Relaxed surfaces of Gd2Hf2O7 (Fd-3m)

Miller indices refer to the conventional cell with roughly a = 10.5 Å. A slab's termination, or an adsorbate's site, needn't be the most stable one. Unless it was free, the lattice is the bulk crystal's, which may come from another functional.

A (110) slab (12 Gd, 12 Hf and 42 O atoms), relaxed in r2SCAN:
66
Lattice="7.4501 0 0 0 10.536 0 0 0 27.1349" pbc="T T F"
O 0.099 9.299 7.87
O 3.627 9.3 7.87
Gd 5.592 7.903 8.111
Hf 1.864 8.22 8.09
O 0.416 6.705 8.313
O 3.309 6.705 8.313
O 5.589 5.607 9.304
O 1.863 4.436 9.743
O 5.589 1.452 9.785
Hf 0.085 5.416 9.824
Hf 3.642 5.417 9.823
O 1.863 8.818 9.914
O 5.589 8.986 9.937
Gd 3.743 10.518 9.871
Gd 7.434 10.519 9.872
O 1.864 1.155 9.951
O 4.009 3.974 11.332
O 7.168 3.974 11.332
O 0.206 6.669 11.324
O 3.521 6.669 11.324
Hf 5.588 2.592 11.477
Gd 1.863 2.683 11.508
Hf 1.864 7.932 11.782
Gd 5.589 8.041 11.895
O 4.03 1.368 11.995
O 7.148 1.369 11.995
O 0.305 9.231 12.052
O 3.422 9.231 12.052
Hf 0.021 0.129 13.566
Hf 3.707 0.129 13.566
O 1.864 0.889 13.564
O 5.589 3.48 13.566
O 1.864 3.889 13.566
Gd 3.821 5.014 13.565
Gd 7.356 5.014 13.566
O 5.589 6.498 13.566
O 1.863 6.942 13.566
O 5.589 9.65 13.565
O 4.029 1.369 15.136
O 7.148 1.369 15.135
O 0.305 9.231 15.079
O 3.422 9.231 15.079
Gd 5.588 8.041 15.237
Hf 1.863 7.933 15.35
Gd 1.864 2.684 15.625
Hf 5.589 2.593 15.654
O 4.009 3.974 15.8
O 7.168 3.974 15.8
O 0.206 6.67 15.808
O 3.521 6.67 15.808
O 1.863 1.155 17.181
O 1.864 8.818 17.217
O 5.587 8.986 17.195
O 5.589 1.451 17.345
Hf 0.085 5.417 17.308
Hf 3.642 5.417 17.308
Gd 3.743 10.519 17.261
Gd 7.434 10.518 17.261
O 1.864 4.436 17.389
O 5.589 5.609 17.828
O 0.418 6.705 18.819
O 3.311 6.706 18.819
Gd 5.585 7.902 19.021
Hf 1.863 8.221 19.041
O 0.1 9.3 19.261
O 3.627 9.3 19.262

A (331) slab (20 Gd, 20 Hf and 70 O atoms), relaxed in r2SCAN with the first 44 atoms held:
110
Lattice="7.4501 0 0 3.725 16.2371 0 0 0 27.3716" pbc="T T F"
O 1.863 1.737 11.41
Hf 3.725 0.855 11.618
Hf 7.45 0.855 11.618
Gd 5.588 8.973 11.618
Hf 9.313 8.973 11.618
O 9.313 16.209 11.826
O 3.435 7.758 12.202
O 7.74 7.758 12.202
O 5.588 13.645 12.43
O 9.313 13.246 12.524
O 4.015 2.497 12.846
O 7.16 2.497 12.846
Gd 1.863 3.846 12.826
Hf 5.588 3.846 12.826
O 4.015 5.194 12.806
O 7.16 5.194 12.806
Gd 3.725 11.964 12.826
Gd 7.45 11.964 12.826
O 5.588 10.682 13.129
O 9.313 10.283 13.223
O 4.015 16.171 13.451
O 7.16 16.171 13.451
O 5.588 7.72 13.827
Hf 3.725 6.837 14.035
Hf 7.45 6.837 14.035
Hf 5.588 14.955 14.035
Gd 9.313 14.955 14.035
O 1.863 5.954 14.243
O 4.015 13.74 14.619
O 7.16 13.74 14.619
O 5.588 3.39 14.847
O 1.863 2.991 14.941
Gd 3.725 1.709 15.244
Gd 7.45 1.709 15.244
Gd 5.588 9.828 15.244
Hf 9.313 9.828 15.244
O 3.435 11.176 15.224
O 7.74 11.176 15.224
O 3.435 8.479 15.264
O 7.74 8.479 15.264
O 5.588 0.427 15.546
O 1.863 0.028 15.64
O 4.015 5.916 15.868
O 7.16 5.916 15.868
O 1.862 1.209 7.838
O 3.273 9.548 7.932
O 7.903 9.549 7.931
O 3.633 6.958 8.01
O 7.54 6.96 8.011
Gd 5.586 8.207 8.016
Hf 1.862 7.997 8.062
O 5.588 14.566 8.391
O 9.312 15.216 8.38
Gd 3.896 16.098 8.367
Gd 7.279 16.098 8.367
O 3.871 4.112 8.712
O 7.303 4.112 8.711
O 5.587 10.662 8.867
O 9.312 12.025 8.884
Gd 1.862 2.981 9.193
Hf 5.587 3.21 9.245
Hf 3.619 11.051 9.175
Hf 7.555 11.051 9.174
O 4.178 1.649 9.712
O 6.997 1.649 9.712
O 5.586 7.431 10.024
O 1.862 7.648 9.976
Gd 3.714 5.942 10.185
Gd 7.46 5.944 10.185
Gd 9.312 14.044 10.346
O 3.947 12.716 10.415
O 7.228 12.715 10.416
Hf 5.588 13.953 10.379
O 4.088 15.396 10.479
O 7.088 15.395 10.478
O 1.862 4.754 10.699
O 5.587 4.408 10.76
O 3.49 10.117 10.905
O 7.684 10.117 10.905
O 9.313 13.744 16.267
Gd 1.862 4.764 16.566
Hf 5.588 4.813 16.606
Hf 3.725 12.787 16.574
Hf 7.451 12.787 16.574
O 5.588 11.911 16.751
O 3.96 3.488 17.096
O 7.215 3.488 17.096
O 9.313 9.3 17.225
O 5.586 9.028 17.259
O 3.74 0.874 17.453
O 7.434 0.874 17.453
Gd 9.312 15.622 17.479
Gd 3.74 7.658 17.633
Gd 7.434 7.659 17.634
O 4.102 14.526 17.641
O 7.073 14.526 17.64
Hf 5.587 15.897 17.647
O 1.862 6.523 17.826
O 5.588 6.204 18.054
O 3.269 11.761 18.224
O 7.915 11.766 18.222
Hf 3.59 2.389 18.703
Hf 7.585 2.389 18.703
O 1.862 3.535 18.737
Gd 5.581 10.557 18.738
Hf 9.311 10.338 18.836
O 1.862 1.047 19.201
O 5.587 2.314 19.324
O 3.633 9.35 19.31
O 7.542 9.353 19.31
